Relaxed structures: Zr4Zn2In5

In Zr4Zn2In5, a fraction x of the Zr atoms was replaced by Hf. Every composition used one cell of 11 atoms with 4 of these sites, and the atoms and the lattice relaxed.

Zr4Zn2In5 (P2/m), relaxed in PBEsol (our DFT code):
{"group": "P2/m", "cell": {"a": 7.435, "b": 3.17, "c": 9.489, "beta": 94.63}, "sites": [["In", "1b", 0, 0.5, 0], ["In", "2n", 0.0636, 0.5, 0.3091], ["In", "2n", 0.3186, 0.5, 0.8389], ["Zn", "2n", 0.4391, 0.5, 0.3711], ["Zr", "2m", 0.2432, 0, 0.5575], ["Zr", "2m", 0.3323, 0, 0.1254]]}

Zr4Zn2In5 (P2/m), relaxed in SOGGA11 (VASP):
{"group": "P2/m", "cell": {"a": 7.69, "b": 3.216, "c": 9.836, "beta": 94.83}, "sites": [["In", "1b", 0, 0.5, 0], ["In", "2n", 0.0625, 0.5, 0.3089], ["In", "2n", 0.3194, 0.5, 0.839], ["Zn", "2n", 0.4381, 0.5, 0.3708], ["Zr", "2m", 0.2426, 0, 0.5571], ["Zr", "2m", 0.3314, 0, 0.1249]]}

Zr4Zn2In5 (P2/m), relaxed in r2SCAN+SOC (our DFT code):
{"group": "P2/m", "cell": {"a": 7.497, "b": 3.213, "c": 9.551, "beta": 94.79}, "sites": [["In", "1b", 0, 0.5, 0], ["In", "2n", 0.0618, 0.5, 0.3098], ["In", "2n", 0.3197, 0.5, 0.8399], ["Zn", "2n", 0.4381, 0.5, 0.3712], ["Zr", "2m", 0.2459, 0, 0.5572], ["Zr", "2m", 0.3318, 0, 0.1272]]}

Zr4Zn2In5 (P2/m), relaxed in HSE06 (our DFT code):
{"group": "P2/m", "cell": {"a": 7.5, "b": 3.205, "c": 9.589, "beta": 94.85}, "sites": [["In", "1b", 0, 0.5, 0], ["In", "2n", 0.0624, 0.5, 0.3086], ["In", "2n", 0.3194, 0.5, 0.8398], ["Zn", "2n", 0.4378, 0.5, 0.3708], ["Zr", "2m", 0.2433, 0, 0.5569], ["Zr", "2m", 0.3323, 0, 0.126]]}

HfZr3Zn2In5 (Pm), relaxed in PBEsol (our DFT code):
{"group": "Pm", "cell": {"a": 7.439, "b": 3.155, "c": 9.485, "beta": 94.57}, "sites": [["Hf", "1a", 0.2444, 0, 0.5572], ["In", "1b", 0.0003, 0.5, 0.0001], ["In", "1b", 0.0639, 0.5, 0.3102], ["In", "1b", 0.3187, 0.5, 0.8383], ["In", "1b", 0.6817, 0.5, 0.1613], ["In", "1b", 0.9371, 0.5, 0.6901], ["Zn", "1b", 0.4375, 0.5, 0.372], ["Zn", "1b", 0.5595, 0.5, 0.629], ["Zr", "1a", 0.3325, 0, 0.1249], ["Zr", "1a", 0.6684, 0, 0.8748], ["Zr", "1a", 0.756, 0, 0.4422]]}

HfZr3Zn2In5 (Pm), relaxed in r2SCAN+SOC (our DFT code):
{"group": "Pm", "cell": {"a": 7.497, "b": 3.196, "c": 9.54, "beta": 94.71}, "sites": [["Hf", "1a", 0.2473, 0, 0.557], ["In", "1b", 0.0004, 0.5, 0.0001], ["In", "1b", 0.0622, 0.5, 0.3115], ["In", "1b", 0.3198, 0.5, 0.839], ["In", "1b", 0.6805, 0.5, 0.1603], ["In", "1b", 0.9394, 0.5, 0.6891], ["Zn", "1b", 0.4361, 0.5, 0.3721], ["Zn", "1b", 0.5602, 0.5, 0.6289], ["Zr", "1a", 0.332, 0, 0.1266], ["Zr", "1a", 0.669, 0, 0.8728], ["Zr", "1a", 0.7531, 0, 0.4426]]}

Hf2Zr2Zn2In5 (Pm), relaxed in r2SCAN (our DFT code):
{"group": "Pm", "cell": {"a": 7.501, "b": 3.18, "c": 9.535, "beta": 94.81}, "sites": [["Hf", "1a", 0.6679, 0, 0.873], ["Hf", "1a", 0.7523, 0, 0.4426], ["In", "1b", 0.0599, 0.5, 0.3105], ["In", "1b", 0.3213, 0.5, 0.8407], ["In", "1b", 0.6794, 0.5, 0.1595], ["In", "1b", 0.938, 0.5, 0.6883], ["In", "1b", 0.9989, 0.5, 0.9989], ["Zn", "1b", 0.4398, 0.5, 0.3717], ["Zn", "1b", 0.5653, 0.5, 0.6301], ["Zr", "1a", 0.247, 0, 0.5574], ["Zr", "1a", 0.3301, 0, 0.1274]]}

Hf2Zr2Zn2In5 (Pm), relaxed in PBEsol (our DFT code):
{"group": "Pm", "cell": {"a": 7.438, "b": 3.142, "c": 9.485, "beta": 94.66}, "sites": [["Hf", "1a", 0.667, 0, 0.875], ["Hf", "1a", 0.7557, 0, 0.4423], ["In", "1b", 0.0625, 0.5, 0.3094], ["In", "1b", 0.3195, 0.5, 0.8394], ["In", "1b", 0.6808, 0.5, 0.1608], ["In", "1b", 0.9363, 0.5, 0.6895], ["In", "1b", 0.9991, 0.5, 0.9992], ["Zn", "1b", 0.4407, 0.5, 0.3716], ["Zn", "1b", 0.5637, 0.5, 0.6299], ["Zr", "1a", 0.2438, 0, 0.5577], ["Zr", "1a", 0.3309, 0, 0.1253]]}

Hf2Zr2Zn2In5 (Pm), relaxed in SOGGA11 (VASP):
{"group": "Pm", "cell": {"a": 7.698, "b": 3.195, "c": 9.831, "beta": 94.87}, "sites": [["Hf", "1a", 0.6677, 0, 0.8756], ["Hf", "1a", 0.7562, 0, 0.4425], ["In", "1b", 0.0616, 0.5, 0.3093], ["In", "1b", 0.32, 0.5, 0.8396], ["In", "1b", 0.6791, 0.5, 0.1605], ["In", "1b", 0.9382, 0.5, 0.6895], ["In", "1b", 0.999, 0.5, 0.9994], ["Zn", "1b", 0.4396, 0.5, 0.3712], ["Zn", "1b", 0.5655, 0.5, 0.6301], ["Zr", "1a", 0.2439, 0, 0.5573], ["Zr", "1a", 0.3292, 0, 0.1251]]}

Hf2Zr2Zn2In5 (Pm), relaxed in r2SCAN+SOC (our DFT code):
{"group": "Pm", "cell": {"a": 7.493, "b": 3.18, "c": 9.533, "beta": 94.79}, "sites": [["Hf", "1a", 0.6678, 0, 0.8732], ["Hf", "1a", 0.7527, 0, 0.4426], ["In", "1b", 0.06, 0.5, 0.3103], ["In", "1b", 0.3213, 0.5, 0.8405], ["In", "1b", 0.6796, 0.5, 0.1597], ["In", "1b", 0.9377, 0.5, 0.6885], ["In", "1b", 0.9988, 0.5, 0.9989], ["Zn", "1b", 0.44, 0.5, 0.3718], ["Zn", "1b", 0.5652, 0.5, 0.63], ["Zr", "1a", 0.2465, 0, 0.5573], ["Zr", "1a", 0.3303, 0, 0.1272]]}

Hf2Zr2Zn2In5 (Pm), relaxed in HSE06 (our DFT code):
{"group": "Pm", "cell": {"a": 7.504, "b": 3.177, "c": 9.596, "beta": 94.8}, "sites": [["Hf", "1a", 0.6664, 0, 0.875], ["Hf", "1a", 0.757, 0, 0.4432], ["In", "1b", 0.0625, 0.5, 0.3083], ["In", "1b", 0.3195, 0.5, 0.8396], ["In", "1b", 0.6804, 0.5, 0.1605], ["In", "1b", 0.9369, 0.5, 0.6905], ["In", "1b", 0.9994, 0.5, 0.9994], ["Zn", "1b", 0.4394, 0.5, 0.3712], ["Zn", "1b", 0.5641, 0.5, 0.6301], ["Zr", "1a", 0.2428, 0, 0.5568], ["Zr", "1a", 0.3316, 0, 0.1253]]}

Hf3ZrZn2In5 (Pm), relaxed in PBEsol (our DFT code):
{"group": "Pm", "cell": {"a": 7.435, "b": 3.127, "c": 9.49, "beta": 94.75}, "sites": [["Hf", "1a", 0.2437, 0, 0.5575], ["Hf", "1a", 0.3324, 0, 0.125], ["Hf", "1a", 0.6686, 0, 0.8747], ["In", "1b", 0.0003, 0.5, 0.0002], ["In", "1b", 0.0637, 0.5, 0.3098], ["In", "1b", 0.3202, 0.5, 0.8397], ["In", "1b", 0.6801, 0.5, 0.1598], ["In", "1b", 0.9373, 0.5, 0.6906], ["Zn", "1b", 0.4366, 0.5, 0.3708], ["Zn", "1b", 0.5606, 0.5, 0.6302], ["Zr", "1a", 0.7567, 0, 0.4419]]}

Hf3ZrZn2In5 (Pm), relaxed in r2SCAN+SOC (our DFT code):
{"group": "Pm", "cell": {"a": 7.488, "b": 3.163, "c": 9.532, "beta": 94.9}, "sites": [["Hf", "1a", 0.2466, 0, 0.5573], ["Hf", "1a", 0.3315, 0, 0.1268], ["Hf", "1a", 0.6696, 0, 0.8726], ["In", "1b", 0.0003, 0.5, 0.0002], ["In", "1b", 0.0619, 0.5, 0.3108], ["In", "1b", 0.322, 0.5, 0.8411], ["In", "1b", 0.6782, 0.5, 0.1581], ["In", "1b", 0.9396, 0.5, 0.6898], ["Zn", "1b", 0.435, 0.5, 0.3706], ["Zn", "1b", 0.5615, 0.5, 0.6304], ["Zr", "1a", 0.7538, 0, 0.4422]]}

Hf4Zn2In5 (P2/m), relaxed in PBEsol (our DFT code):
{"group": "P2/m", "cell": {"a": 7.437, "b": 3.114, "c": 9.484, "beta": 94.68}, "sites": [["Hf", "2m", 0.2444, 0, 0.5578], ["Hf", "2m", 0.3317, 0, 0.1247], ["In", "1b", 0, 0.5, 0], ["In", "2n", 0.0631, 0.5, 0.3105], ["In", "2n", 0.3201, 0.5, 0.8395], ["Zn", "2n", 0.4379, 0.5, 0.3707]]}

Hf4Zn2In5 (P2/m), relaxed in SOGGA11 (VASP):
{"group": "P2/m", "cell": {"a": 7.706, "b": 3.177, "c": 9.83, "beta": 94.88}, "sites": [["Hf", "2m", 0.2451, 0, 0.5578], ["Hf", "2m", 0.33, 0, 0.1245], ["In", "1b", 0, 0.5, 0], ["In", "2n", 0.0612, 0.5, 0.311], ["In", "2n", 0.3216, 0.5, 0.84], ["Zn", "2n", 0.4355, 0.5, 0.3703]]}

Hf4Zn2In5 (P2/m), relaxed in r2SCAN+SOC (our DFT code):
{"group": "P2/m", "cell": {"a": 7.487, "b": 3.148, "c": 9.52, "beta": 94.81}, "sites": [["Hf", "2m", 0.2478, 0, 0.5577], ["Hf", "2m", 0.3306, 0, 0.1267], ["In", "1b", 0, 0.5, 0], ["In", "2n", 0.0609, 0.5, 0.312], ["In", "2n", 0.3218, 0.5, 0.8408], ["Zn", "2n", 0.4365, 0.5, 0.3705]]}

Hf4Zn2In5 (P2/m), relaxed in HSE06 (our DFT code):
{"group": "P2/m", "cell": {"a": 7.508, "b": 3.15, "c": 9.605, "beta": 94.79}, "sites": [["Hf", "2m", 0.2427, 0, 0.5568], ["Hf", "2m", 0.3325, 0, 0.1243], ["In", "1b", 0, 0.5, 0], ["In", "2n", 0.0631, 0.5, 0.3092], ["In", "2n", 0.3199, 0.5, 0.8394], ["Zn", "2n", 0.4373, 0.5, 0.3703]]}
